Relaxed structures from a DFT study of an O vacancy holding one H in amorphous In-Ga oxide (In:Ga = 1:2)

They can include metastable forms and reference structures, such as a clean host or a free molecule. Learned potentials proposed many of the starting structures, and made any amorphous part.

A periodic cell (Ga48HIn24O107, charge +1), relaxed in r2SCAN:
180
Lattice="13.0356 0 0 0 13.0356 0 0 0 13.0356" pbc="T T T"
Ga 10.928 0.459 0.114
O 3.921 2.749 0.114
O 1.104 6.452 0.143
O 4.151 10.963 0.23
O 6.44 4.657 0.33
O 6.161 8.885 0.438
O 11.425 2.185 0.487
Ga 13.033 3.13 0.638
O 3.865 5.646 0.738
O 8.773 8.288 0.688
Ga 9.962 9.796 0.775
In 2.819 1.097 1.003
Ga 4.776 4.082 1.045
O 3.33 8.51 1.036
In 5.691 12.163 1.203
O 7.176 2.315 1.402
Ga 7.894 4.103 1.405
In 10.336 6.822 1.401
In 2.293 10.367 1.37
O 0.45 9.299 1.484
O 10.958 12.577 1.702
O 1.522 12.495 1.792
O 0.997 4.01 1.894
Ga 0.913 5.893 1.878
O 8.886 10.713 1.931
O 9.073 5.341 2.102
O 10.882 8.748 2.091
In 7.361 9.224 2.15
O 4.361 0.298 2.243
O 12.194 6.166 2.341
In 4.147 7.056 2.267
O 7.562 12.989 2.442
Ga 9.321 12.376 2.621
O 4.749 3.748 2.845
O 6.045 10.807 2.768
In 12.774 12.81 2.856
O 2.318 1.807 3.017
O 12.528 1.837 3.002
O 5.946 6.171 3.026
O 2.278 6.356 3.042
Ga 12.422 9.166 3.003
Ga 7.646 1.796 3.155
O 2.939 10.651 3.335
O 7.534 3.797 3.412
O 9.517 1.535 3.536
Ga 0.978 3.027 3.488
O 4.994 8.435 3.588
In 2.819 12.699 3.611
O 12.512 10.902 3.712
Ga 4.59 10.143 3.804
Ga 8.825 5.171 3.998
O 7.817 8.339 3.954
Ga 11.133 2.543 4.073
Ga 5.917 4.638 4.123
O 10.004 6.664 4.224
In 3.927 2.479 4.291
In 12.029 6.083 4.448
O 12.866 8.066 4.417
In 6.827 12.089 4.392
O 12.619 3.895 4.47
Ga 6.263 7.377 4.492
O 9.274 12.153 4.471
O 6.689 1.112 4.627
Ga 2.668 5.647 4.715
O 2.247 3.807 4.817
O 10.03 3.947 4.774
O 1.004 12.795 4.831
Ga 9.357 8.206 4.974
O 7.327 5.822 5.195
O 4.323 6.138 5.239
O 3.56 0.666 5.29
Ga 0.335 11.138 5.335
O 5.087 11.09 5.284
O 10.485 9.589 5.417
Ga 9.42 0.74 5.462
O 5.359 3.447 5.473
O 11.202 1.306 5.558
O 1.158 6.136 5.677
O 7.582 10.585 5.676
O 1.514 9.834 5.799
Ga 0.981 8.008 5.974
Ga 9.35 10.953 6.055
O 5.959 8.162 6.246
Ga 1.987 0.69 6.355
O 8.569 2.153 6.364
In 0.505 4.185 6.378
O 11.653 5.535 6.446
O 0.703 1.992 6.616
In 6.495 2.102 6.568
Ga 9.736 3.538 6.587
Ga 6.056 10.022 6.602
O 2.877 8.063 6.728
O 9.045 7.575 6.781
Ga 4.474 7.142 6.936
O 12.363 11.242 6.869
O 9.364 12.593 6.963
Ga 7.427 6.165 7.107
Ga 12.074 1.461 7.19
Ga 2.727 9.901 7.24
O 12.611 8.176 7.341
Ga 11.472 9.661 7.305
O 2.174 12.066 7.32
O 6.287 0.175 7.409
O 8.878 4.965 7.36
Ga 10.291 6.27 7.352
O 5.644 5.763 7.566
O 3.247 1.48 7.662
O 11.161 3.04 7.695
O 4.476 10.516 7.706
O 9.736 10.064 7.826
In 4.275 12.696 7.79
O 7.104 10.225 8.286
O 0.709 4.326 8.377
O 6.355 3.156 8.493
Ga 8.471 8.838 8.451
In 7.994 12.536 8.505
O 3.302 4.407 8.615
O 12.244 0.47 8.739
O 7.54 7.203 8.746
In 0.505 11.55 8.683
Ga 5.133 4.523 8.85
O 4.657 7.99 8.847
O 1.855 9.658 8.897
Ga 2.868 2.618 8.97
O 10.727 6.111 9.119
O 8.675 1.438 9.28
In 11.874 4.303 9.323
O 12.096 10.026 9.296
O 1.988 7.088 9.403
In 0.18 8.133 9.405
Ga 1.776 5.279 9.607
In 5.487 10.449 9.679
Ga 7.687 2.892 9.782
O 4.788 12.432 9.818
Ga 6.051 7.292 9.895
Ga 3.161 8.432 9.901
In 10.574 0.899 9.99
O 9.361 8.581 10.1
O 9.512 12.053 10.141
O 1.516 2.546 10.242
H 7.108 12.032 10.273
O 1.589 12.307 10.256
O 4.113 2.545 10.391
O 5.566 5.518 10.395
O 13.03 5.723 10.376
O 8.257 4.514 10.496
O 10.982 2.921 10.636
In 9.39 6.515 10.631
In 10.465 10.24 10.614
O 6.329 8.923 10.812
O 3.769 10.039 10.863
In 0.697 0.877 11.117
In 5.105 0.913 11.22
O 6.8 2.258 11.329
O 2.524 4.877 11.315
O 12.893 8.172 11.495
Ga 2.806 11.533 11.514
O 11.85 0.154 11.587
Ga 6.895 5.089 11.642
O 7.588 6.835 11.645
O 3.752 7.652 11.571
Ga 8.148 12.085 11.625
Ga 2.79 3.09 11.675
O 3.268 0.23 12.131
Ga 12.58 6.3 12.06
Ga 7.565 8.668 12.23
O 8.575 10.371 12.157
O 10.704 6.544 12.342
Ga 10.65 3.492 12.368
Ga 2.828 6.332 12.433
O 9.165 0.479 12.483
O 1.453 10.633 12.459
O 6.61 12.952 12.543
O 11.284 10.24 12.578
Ga 4.443 9.13 12.687
Ga 13.027 9.534 12.722
Ga 7.81 1.757 12.808
O 1.285 2.094 12.817
O 12.178 4.482 12.751
O 8.939 3.404 12.959

A periodic cell (Ga48HIn24O107, charge +1), relaxed in HSE06:
180
Lattice="13.0356 0 0 0 13.0356 0 0 0 13.0356" pbc="T T T"
Ga 10.937 0.458 0.121
O 3.909 2.762 0.127
O 1.105 6.436 0.148
O 4.133 10.953 0.224
O 6.449 4.637 0.319
O 6.169 8.906 0.427
O 11.445 2.177 0.494
Ga 0.004 3.139 0.62
O 3.879 5.658 0.749
O 8.777 8.294 0.686
Ga 9.982 9.777 0.763
In 2.825 1.103 1.001
Ga 4.778 4.088 1.047
O 3.339 8.527 1.071
In 5.67 12.137 1.188
O 7.201 2.3 1.406
Ga 7.902 4.095 1.401
In 10.342 6.815 1.397
In 2.285 10.377 1.374
O 0.449 9.309 1.475
O 10.969 12.586 1.712
O 1.52 12.511 1.793
O 0.966 4.005 1.903
Ga 0.896 5.883 1.881
O 8.91 10.71 1.906
O 9.071 5.348 2.094
O 10.898 8.736 2.074
In 7.391 9.232 2.128
O 4.357 0.283 2.217
In 4.119 7.057 2.289
O 12.188 6.175 2.355
O 7.574 12.97 2.447
Ga 9.334 12.361 2.624
O 6.053 10.786 2.741
O 4.761 3.734 2.84
In 12.783 12.806 2.86
O 2.317 1.824 3.003
O 12.52 1.817 3.049
O 5.914 6.172 3.037
O 2.263 6.341 3.04
Ga 12.427 9.168 2.996
Ga 7.66 1.778 3.154
O 2.958 10.688 3.315
O 7.543 3.798 3.397
O 9.517 1.537 3.549
Ga 0.952 3.019 3.492
O 4.948 8.424 3.62
In 2.825 12.724 3.601
O 12.533 10.9 3.708
Ga 4.594 10.145 3.786
O 7.81 8.339 3.932
Ga 8.829 5.171 3.993
Ga 11.122 2.537 4.097
Ga 5.93 4.625 4.105
O 9.995 6.668 4.223
In 3.887 2.523 4.298
O 12.865 8.074 4.417
In 6.842 12.067 4.367
O 12.601 3.903 4.476
In 12.017 6.101 4.451
Ga 6.259 7.384 4.477
O 9.288 12.149 4.471
O 6.773 1.076 4.659
Ga 2.636 5.649 4.719
O 2.219 3.813 4.812
O 10.015 3.945 4.784
O 1.018 12.791 4.824
Ga 9.342 8.204 4.974
O 7.322 5.828 5.183
O 3.542 0.707 5.27
O 4.284 6.122 5.253
Ga 0.356 11.138 5.33
O 5.11 11.091 5.256
O 5.375 3.426 5.447
O 10.466 9.588 5.42
Ga 9.381 0.745 5.46
O 11.163 1.316 5.584
O 1.133 6.141 5.676
O 7.582 10.569 5.652
O 1.529 9.834 5.8
Ga 0.97 8.012 5.978
Ga 9.332 10.955 6.058
O 5.941 8.161 6.229
Ga 1.986 0.701 6.351
O 8.558 2.158 6.392
In 0.465 4.199 6.381
O 11.647 5.571 6.441
O 0.693 1.997 6.603
In 6.49 2.102 6.57
Ga 9.725 3.535 6.593
Ga 6.054 10.02 6.582
O 9.049 7.575 6.78
O 2.854 8.05 6.752
Ga 4.459 7.139 6.907
O 12.376 11.24 6.856
O 9.296 12.592 6.957
Ga 7.42 6.165 7.093
Ga 12.068 1.478 7.186
Ga 2.725 9.887 7.248
O 8.866 4.969 7.347
Ga 11.466 9.676 7.285
O 2.16 12.088 7.328
Ga 10.277 6.259 7.366
O 12.621 8.209 7.354
O 6.252 0.219 7.462
O 5.637 5.781 7.569
O 3.243 1.474 7.672
O 11.173 3.068 7.683
O 4.464 10.529 7.68
O 9.738 10.07 7.818
In 4.256 12.698 7.829
O 7.082 10.191 8.263
O 0.71 4.33 8.369
Ga 8.472 8.838 8.432
O 6.361 3.174 8.501
In 7.979 12.605 8.526
O 3.313 4.399 8.65
O 12.223 0.472 8.72
O 7.541 7.205 8.723
In 0.494 11.587 8.672
O 4.642 8.005 8.845
Ga 5.143 4.539 8.852
O 1.864 9.671 8.906
Ga 2.888 2.612 8.984
O 10.712 6.065 9.127
O 8.705 1.465 9.29
In 11.881 4.287 9.329
O 12.099 10.07 9.299
O 1.963 7.094 9.444
In 0.219 8.226 9.396
Ga 1.761 5.276 9.62
In 5.476 10.411 9.649
Ga 7.682 2.896 9.797
Ga 6.053 7.301 9.848
O 4.787 12.39 9.833
Ga 3.165 8.416 9.925
In 10.592 0.898 9.999
O 9.394 8.572 10.06
O 1.534 2.526 10.248
H 7.121 12.074 10.229
O 9.525 12.068 10.16
O 1.575 12.297 10.268
O 4.123 2.504 10.406
O 5.585 5.546 10.39
O 0.002 5.646 10.41
O 8.25 4.508 10.522
O 10.995 2.911 10.642
In 9.423 6.53 10.648
In 10.454 10.245 10.596
O 6.341 8.905 10.787
O 3.775 10.026 10.862
In 0.725 0.87 11.142
In 5.116 0.871 11.22
O 6.818 2.188 11.323
O 2.544 4.868 11.316
O 12.923 8.167 11.474
Ga 2.811 11.519 11.515
O 11.868 0.179 11.596
Ga 6.905 5.13 11.647
O 3.733 7.656 11.602
Ga 8.159 12.083 11.631
Ga 2.808 3.082 11.672
O 7.641 6.844 11.661
O 3.273 0.221 12.135
Ga 12.591 6.298 12.052
O 8.575 10.357 12.121
Ga 7.561 8.673 12.22
O 10.73 6.579 12.349
Ga 10.659 3.47 12.372
Ga 2.83 6.313 12.442
O 9.167 0.464 12.511
O 1.456 10.63 12.464
O 6.603 12.891 12.535
O 11.285 10.217 12.552
Ga 4.434 9.124 12.708
Ga 13.034 9.528 12.708
Ga 7.831 1.758 12.81
O 1.293 2.098 12.818
O 12.151 4.49 12.779
O 8.954 3.388 12.966

A periodic cell (Ga48HIn24O107, net moment 1 μB), relaxed in r2SCAN:
180
Lattice="13.0356 0 0 0 13.0356 0 0 0 13.0356" pbc="T T T"
O 12.288 1.416 0.063
O 4.213 2.659 0.072
O 1.208 6.438 0.132
O 4.457 10.73 0.32
O 9.22 2.904 0.377
O 6.72 4.788 0.374
Ga 13.004 3.087 0.506
O 6.216 8.509 0.614
O 4.034 5.48 0.743
O 8.845 8.194 0.732
O 3.344 8.28 0.761
Ga 9.963 9.744 0.779
In 2.795 1.122 0.933
Ga 5.12 3.966 1.029
In 2.449 10.351 1.144
In 5.691 12.213 1.19
O 6.95 2.398 1.403
Ga 8.078 4.047 1.443
O 0.563 9.337 1.393
In 10.473 6.822 1.485
O 10.858 12.576 1.593
O 1.53 12.535 1.714
O 0.963 4.006 1.784
Ga 1.002 5.875 1.861
O 8.873 10.621 1.97
O 9.236 5.298 2.137
O 10.977 8.793 2.072
O 4.337 0.321 2.223
In 4.322 7.007 2.151
In 7.367 9.142 2.238
O 7.563 0.008 2.289
O 12.332 6.254 2.381
Ga 9.266 12.329 2.52
In 12.732 12.91 2.631
O 4.838 3.744 2.833
O 6.102 10.831 2.764
O 2.268 1.86 2.936
O 12.423 1.928 2.891
Ga 12.525 9.266 2.916
O 2.411 6.364 2.953
Ga 7.605 1.805 3.092
O 6.025 6.156 3.111
O 2.973 10.652 3.146
Ga 0.922 3.078 3.402
O 7.62 3.806 3.412
O 9.462 1.616 3.524
O 5.064 8.442 3.483
In 2.779 12.702 3.545
O 12.544 11.016 3.587
Ga 4.59 10.139 3.716
Ga 8.884 5.213 4.028
Ga 11.097 2.632 4.056
Ga 6.01 4.581 4.108
O 10.043 6.736 4.149
O 7.79 8.384 4.109
In 3.876 2.538 4.212
O 12.604 3.951 4.415
O 12.902 8.224 4.388
In 6.777 12.089 4.358
O 9.172 12.194 4.372
In 12.092 6.229 4.452
O 6.697 1.093 4.584
Ga 6.213 7.364 4.573
O 2.236 3.886 4.741
Ga 2.703 5.72 4.662
O 0.996 12.896 4.756
O 10.012 3.989 4.867
Ga 9.381 8.187 5.04
O 3.535 0.737 5.217
O 5.015 11.067 5.225
Ga 0.349 11.219 5.229
O 7.392 5.833 5.266
O 4.303 6.281 5.287
O 10.469 9.639 5.348
Ga 9.36 0.821 5.37
O 5.348 3.451 5.439
O 11.153 1.368 5.489
O 1.162 6.249 5.558
O 1.594 9.938 5.688
O 7.514 10.754 5.799
Ga 1.017 8.12 5.933
Ga 9.35 11.016 5.921
Ga 1.955 0.808 6.268
In 0.472 4.294 6.327
O 5.902 8.225 6.263
O 8.495 2.191 6.365
O 11.67 5.621 6.394
In 6.416 2.044 6.519
O 0.649 2.097 6.588
Ga 5.968 10.068 6.599
Ga 9.662 3.565 6.663
O 12.34 11.304 6.729
O 9.357 12.653 6.848
O 9.201 7.578 6.853
O 2.824 8.133 6.873
Ga 4.463 7.2 7.005
Ga 12.01 1.526 7.114
Ga 7.453 6.15 7.179
Ga 11.433 9.759 7.225
Ga 2.667 10.017 7.235
O 2.104 12.195 7.249
O 12.637 8.311 7.282
O 6.138 0.149 7.462
O 8.912 5.004 7.517
O 5.636 5.737 7.539
Ga 10.41 6.246 7.51
O 3.152 1.588 7.643
O 11.138 3.086 7.708
O 9.668 10.158 7.723
O 4.435 10.554 7.705
In 4.115 12.763 7.843
O 0.698 4.742 8.264
O 7.042 10.219 8.334
In 7.915 12.266 8.275
O 6.121 3.022 8.441
Ga 8.53 8.852 8.42
O 11.975 0.427 8.564
In 0.379 11.773 8.598
O 3.249 4.385 8.72
O 7.507 7.306 8.7
Ga 5.09 4.525 8.816
O 1.71 9.988 8.82
O 4.766 7.918 8.907
Ga 2.502 2.621 8.974
O 8.354 1.18 9.187
O 10.955 6.067 9.236
O 12.009 10.189 9.202
In 0.289 8.476 9.295
In 12.096 4.06 9.425
O 1.936 7.198 9.529
Ga 1.797 5.355 9.668
In 5.392 10.407 9.717
In 10.308 0.789 9.838
Ga 6.918 2.089 9.795
O 0.826 2.56 9.772
O 4.279 12.256 9.888
Ga 3.325 8.239 10.027
O 9.496 8.67 10.037
O 9.173 11.912 10.031
Ga 6.187 7.225 10.075
O 1.365 12.597 10.239
O 5.945 5.307 10.307
O 3.624 2.318 10.445
H 6.74 11.706 10.517
In 10.503 10.413 10.624
O 11.023 2.637 10.678
O 0.16 5.323 10.685
In 9.704 6.719 10.793
O 3.622 9.897 10.863
O 6.194 8.979 11.044
In 4.863 0.791 11.21
In 0.277 1.089 11.151
Ga 2.648 11.59 11.162
O 11.536 12.758 11.25
O 9.109 4.77 11.321
O 2.756 4.995 11.316
O 0.018 8.238 11.37
O 7.141 2.835 11.46
O 7.623 6.894 11.454
O 4.137 7.417 11.508
Ga 7.247 4.864 11.613
Ga 7.982 11.978 11.596
Ga 2.976 3.294 11.863
Ga 12.747 6.43 12.029
Ga 10.331 3.632 12.125
Ga 7.587 8.574 12.342
O 8.518 10.322 12.26
O 1.456 10.692 12.333
O 3.315 12.98 12.299
O 9.067 0.368 12.387
O 6.552 0.12 12.516
O 11.004 6.843 12.473
O 1.522 2.373 12.622
Ga 3.009 6.404 12.562
Ga 4.68 9.006 12.6
O 11.286 10.2 12.572
Ga 0.021 9.572 12.659
Ga 10.874 0.244 12.915
Ga 7.77 1.696 12.894
O 11.837 4.317 12.919

A periodic cell (Ga48HIn24O107, net moment 1 μB), relaxed in HSE06:
180
Lattice="13.0356 0 0 0 13.0356 0 0 0 13.0356" pbc="T T T"
O 12.288 1.464 0.066
O 4.203 2.686 0.086
O 1.199 6.431 0.139
O 4.442 10.753 0.295
O 9.234 2.924 0.362
O 6.71 4.765 0.379
Ga 13.022 3.121 0.452
O 6.239 8.563 0.602
O 8.853 8.205 0.712
O 4.016 5.509 0.778
O 3.353 8.332 0.839
Ga 9.982 9.737 0.757
In 2.807 1.126 0.929
Ga 5.092 3.999 1.039
In 2.448 10.358 1.164
In 5.692 12.201 1.185
O 7.003 2.372 1.413
Ga 8.081 4.039 1.443
O 0.555 9.358 1.395
In 10.468 6.821 1.468
O 10.872 12.601 1.597
O 1.528 12.558 1.717
O 0.917 4.001 1.786
Ga 0.97 5.867 1.867
O 8.902 10.626 1.943
O 9.221 5.316 2.129
O 10.986 8.783 2.052
O 4.337 0.309 2.196
In 4.255 7.019 2.209
In 7.407 9.156 2.214
O 7.568 13.013 2.312
O 12.308 6.25 2.386
Ga 9.286 12.325 2.527
In 12.741 12.896 2.645
O 6.111 10.809 2.746
O 4.856 3.72 2.833
O 2.277 1.883 2.917
Ga 12.521 9.263 2.917
O 12.426 1.887 2.96
O 2.367 6.343 2.974
Ga 7.622 1.785 3.098
O 5.967 6.156 3.129
O 2.995 10.696 3.143
Ga 0.897 3.062 3.398
O 7.627 3.809 3.405
O 9.465 1.606 3.536
O 5.01 8.436 3.533
In 2.786 12.735 3.534
O 12.552 11.01 3.593
Ga 4.598 10.15 3.713
Ga 8.889 5.209 4.023
Ga 11.089 2.611 4.083
Ga 6.019 4.572 4.101
O 7.794 8.361 4.067
In 3.845 2.578 4.222
O 10.04 6.729 4.162
In 6.811 12.058 4.339
O 12.589 3.953 4.416
O 12.903 8.217 4.385
O 9.195 12.181 4.374
In 12.082 6.237 4.455
O 6.787 1.052 4.622
Ga 6.215 7.374 4.561
O 2.207 3.884 4.739
Ga 2.664 5.714 4.689
O 1.014 12.882 4.754
O 10.001 3.977 4.868
Ga 9.371 8.182 5.037
O 3.522 0.773 5.198
O 5.046 11.08 5.212
Ga 0.365 11.214 5.231
O 7.387 5.839 5.25
O 4.259 6.256 5.314
Ga 9.323 0.814 5.381
O 5.369 3.422 5.421
O 10.458 9.628 5.356
O 11.113 1.365 5.523
O 1.132 6.246 5.577
O 1.597 9.927 5.689
O 7.525 10.69 5.751
Ga 1.006 8.117 5.945
Ga 9.34 11.004 5.931
Ga 1.957 0.807 6.267
In 0.425 4.288 6.328
O 5.892 8.219 6.256
O 8.494 2.19 6.399
O 11.66 5.633 6.393
In 6.422 2.032 6.524
O 0.64 2.086 6.574
Ga 5.973 10.066 6.584
Ga 9.665 3.557 6.664
O 12.354 11.293 6.729
O 9.199 7.575 6.847
O 9.287 12.634 6.847
O 2.818 8.13 6.884
Ga 4.455 7.192 6.996
Ga 12.008 1.529 7.117
Ga 7.446 6.145 7.16
Ga 11.442 9.757 7.224
Ga 2.67 10.009 7.233
O 2.11 12.201 7.247
O 12.646 8.318 7.3
O 6.124 0.165 7.498
O 8.901 5.001 7.495
O 5.639 5.735 7.538
Ga 10.392 6.233 7.509
O 3.14 1.577 7.654
O 11.161 3.107 7.693
O 9.682 10.147 7.724
O 4.437 10.551 7.691
In 4.108 12.761 7.862
O 0.722 4.684 8.26
O 7.044 10.231 8.319
In 7.899 12.282 8.317
O 6.132 3.026 8.447
Ga 8.534 8.85 8.401
O 11.964 0.42 8.553
In 0.38 11.776 8.592
O 3.264 4.381 8.746
O 7.508 7.311 8.672
Ga 5.104 4.528 8.818
O 1.693 10.01 8.798
O 4.763 7.888 8.921
Ga 2.506 2.622 8.98
O 8.367 1.169 9.228
O 10.921 6.034 9.233
O 12.014 10.193 9.21
In 0.314 8.503 9.302
In 12.105 4.061 9.426
O 1.944 7.206 9.531
Ga 1.801 5.362 9.653
In 5.387 10.392 9.701
In 10.331 0.793 9.848
Ga 6.936 2.102 9.797
O 0.838 2.543 9.799
O 4.295 12.237 9.887
O 9.494 8.653 10.02
O 9.211 11.916 10.041
Ga 6.218 7.23 10.052
Ga 3.344 8.218 10.052
O 1.359 12.57 10.248
O 5.948 5.322 10.311
O 3.647 2.302 10.438
H 6.773 11.754 10.456
O 10.991 2.67 10.646
O 0.161 5.359 10.647
In 10.493 10.383 10.605
In 9.706 6.717 10.792
O 3.615 9.897 10.834
O 6.182 8.972 11.021
In 4.874 0.761 11.196
In 0.311 1.07 11.169
Ga 2.653 11.579 11.171
O 9.094 4.792 11.336
O 2.741 4.978 11.32
O 11.561 12.818 11.27
O 7.629 6.911 11.444
O 0.03 8.245 11.369
O 7.148 2.838 11.461
Ga 7.24 4.87 11.622
O 4.089 7.441 11.573
Ga 8 11.991 11.59
Ga 2.99 3.273 11.845
Ga 12.747 6.433 12.015
Ga 10.328 3.65 12.105
O 8.516 10.324 12.232
Ga 7.583 8.594 12.32
O 3.307 13.002 12.279
O 9.075 0.376 12.399
O 1.472 10.689 12.352
O 6.562 0.1 12.516
O 11.006 6.853 12.463
O 11.289 10.197 12.544
O 1.536 2.369 12.616
Ga 2.988 6.365 12.567
Ga 4.668 9.009 12.644
Ga 0.029 9.58 12.657
Ga 10.883 0.288 12.928
Ga 7.783 1.702 12.886
O 11.856 4.343 12.854

A periodic cell (Ga48HIn24O107, charge -1), relaxed in r2SCAN:
180
Lattice="13.0356 0 0 0 13.0356 0 0 0 13.0356" pbc="T T T"
O 12.278 1.416 0.066
O 4.191 2.692 0.082
O 1.211 6.436 0.142
O 9.26 2.906 0.414
O 6.731 4.782 0.371
O 4.456 10.701 0.352
Ga 13.009 3.079 0.519
O 6.213 8.498 0.619
O 8.847 8.189 0.745
O 3.335 8.258 0.735
O 4.037 5.488 0.761
Ga 9.962 9.743 0.773
In 2.832 1.112 0.894
Ga 5.125 3.979 1.024
In 2.453 10.36 1.128
In 5.693 12.206 1.175
O 6.98 2.38 1.405
Ga 8.088 4.04 1.441
O 0.571 9.345 1.384
In 10.474 6.824 1.488
O 10.868 12.568 1.598
O 1.54 12.54 1.691
O 0.968 4.005 1.794
Ga 1.005 5.871 1.868
O 8.887 10.616 1.984
O 9.235 5.306 2.141
O 10.987 8.797 2.066
O 4.349 0.316 2.221
In 4.322 7.018 2.153
In 7.37 9.147 2.235
O 12.335 6.254 2.383
O 7.577 13.03 2.352
Ga 9.285 12.321 2.542
In 12.745 12.911 2.624
O 4.857 3.735 2.829
O 6.105 10.828 2.756
O 2.283 1.857 2.921
O 12.432 1.926 2.901
Ga 12.534 9.268 2.91
O 2.412 6.366 2.96
Ga 7.62 1.805 3.102
O 6.017 6.156 3.119
O 2.966 10.655 3.139
Ga 0.936 3.071 3.407
O 7.629 3.809 3.415
O 9.477 1.625 3.537
O 5.048 8.445 3.495
In 2.779 12.71 3.529
O 12.561 11.014 3.583
Ga 4.59 10.151 3.702
Ga 8.887 5.218 4.03
Ga 11.102 2.633 4.069
Ga 6.018 4.576 4.109
O 10.047 6.744 4.149
O 7.79 8.365 4.095
In 3.892 2.53 4.205
O 12.609 3.953 4.415
In 12.092 6.232 4.449
O 12.91 8.225 4.383
In 6.779 12.106 4.351
O 9.228 12.197 4.388
O 6.709 1.11 4.605
Ga 6.208 7.363 4.575
O 2.244 3.877 4.739
Ga 2.705 5.712 4.666
O 0.989 12.905 4.735
O 10.023 4.004 4.873
Ga 9.377 8.193 5.039
O 3.525 0.734 5.212
O 5.017 11.084 5.209
Ga 0.359 11.226 5.231
O 7.396 5.833 5.269
O 4.297 6.282 5.297
Ga 9.363 0.823 5.384
O 5.35 3.452 5.439
O 10.47 9.639 5.352
O 11.152 1.379 5.513
O 1.161 6.245 5.553
O 1.598 9.936 5.689
O 7.519 10.72 5.742
Ga 1.018 8.116 5.931
Ga 9.343 11.017 5.933
Ga 1.94 0.824 6.257
In 0.454 4.299 6.333
O 5.9 8.227 6.259
O 8.503 2.204 6.363
O 11.676 5.646 6.396
O 0.63 2.104 6.587
In 6.426 2.061 6.554
Ga 5.972 10.076 6.579
Ga 9.659 3.576 6.668
O 12.336 11.309 6.722
O 9.195 7.586 6.85
O 2.815 8.122 6.881
O 9.314 12.652 6.856
Ga 4.466 7.199 7.013
Ga 11.996 1.538 7.146
Ga 7.456 6.16 7.184
Ga 11.435 9.761 7.221
Ga 2.664 10.003 7.24
O 2.07 12.209 7.228
O 12.648 8.319 7.284
O 6.108 0.121 7.411
O 8.92 5.019 7.519
O 5.643 5.743 7.542
Ga 10.41 6.261 7.512
O 3.125 1.599 7.631
O 11.148 3.123 7.703
O 9.674 10.16 7.724
O 4.43 10.536 7.674
In 4.089 12.758 7.808
O 0.714 4.757 8.262
O 7.037 10.229 8.308
In 7.879 12.304 8.301
Ga 8.523 8.869 8.428
O 6.153 3.025 8.451
O 11.916 0.422 8.576
In 0.361 11.794 8.598
O 3.263 4.391 8.729
O 7.512 7.317 8.704
Ga 5.117 4.506 8.811
O 1.705 10.014 8.821
O 4.778 7.918 8.907
Ga 2.445 2.639 8.952
O 8.318 1.195 9.182
O 10.963 6.092 9.235
O 12.008 10.195 9.2
In 0.301 8.492 9.3
In 12.095 4.073 9.43
O 1.945 7.206 9.528
O 0.735 2.554 9.705
Ga 1.813 5.364 9.669
In 5.377 10.388 9.704
O 4.146 12.166 9.831
In 10.244 0.807 9.88
Ga 6.778 1.959 9.872
Ga 3.35 8.208 10.046
O 9.502 8.693 10.04
Ga 6.2 7.207 10.093
O 9.122 11.902 10.055
O 5.971 5.294 10.307
O 1.327 12.609 10.25
O 3.446 2.267 10.453
H 6.691 11.622 10.55
In 10.505 10.448 10.622
O 11.03 2.64 10.695
O 0.167 5.336 10.679
In 9.722 6.747 10.803
O 3.626 9.852 10.899
In 4.868 0.764 11.046
O 6.199 8.967 11.044
In 0.242 1.113 11.132
Ga 2.65 11.6 11.128
O 11.524 12.744 11.242
O 2.748 5.004 11.329
O 7.279 2.86 11.449
O 9.165 4.813 11.363
O 0.038 8.239 11.37
O 7.641 6.894 11.455
O 4.175 7.375 11.506
Ga 7.288 4.812 11.599
Ga 7.955 11.967 11.635
Ga 2.957 3.295 11.864
Ga 12.757 6.427 12.037
Ga 10.347 3.633 12.146
Ga 7.586 8.563 12.348
O 8.523 10.31 12.285
O 1.459 10.704 12.317
O 3.393 12.962 12.273
O 9.109 0.396 12.35
O 11.025 6.871 12.486
O 6.642 0.05 12.577
O 1.504 2.365 12.624
Ga 3.017 6.41 12.577
Ga 4.682 8.999 12.586
Ga 0.027 9.58 12.649
O 11.289 10.2 12.569
Ga 10.881 0.236 12.917
Ga 7.794 1.701 12.877
O 11.864 4.327 12.923
